Relaxed crystal structures

Sc5NCl8 (C2/m), relaxed in r2SCAN:
{"group": "C2/m", "cell": {"a": 17.919, "b": 3.509, "c": 12.024, "beta": 130.04}, "sites": [["Sc", "2a", 0, 0, 0], ["Sc", "4i", 0.1572, 0, 0.6682], ["Sc", "4i", 0.4897, 0, 0.6114], ["N", "2c", 0, 0, 0.5], ["Cl", "4i", 0.0258, 0, 0.2354], ["Cl", "4i", 0.303, 0, 0.4394], ["Cl", "4i", 0.3287, 0, 0.1662], ["Cl", "4i", 0.3679, 0, 0.8929]]}
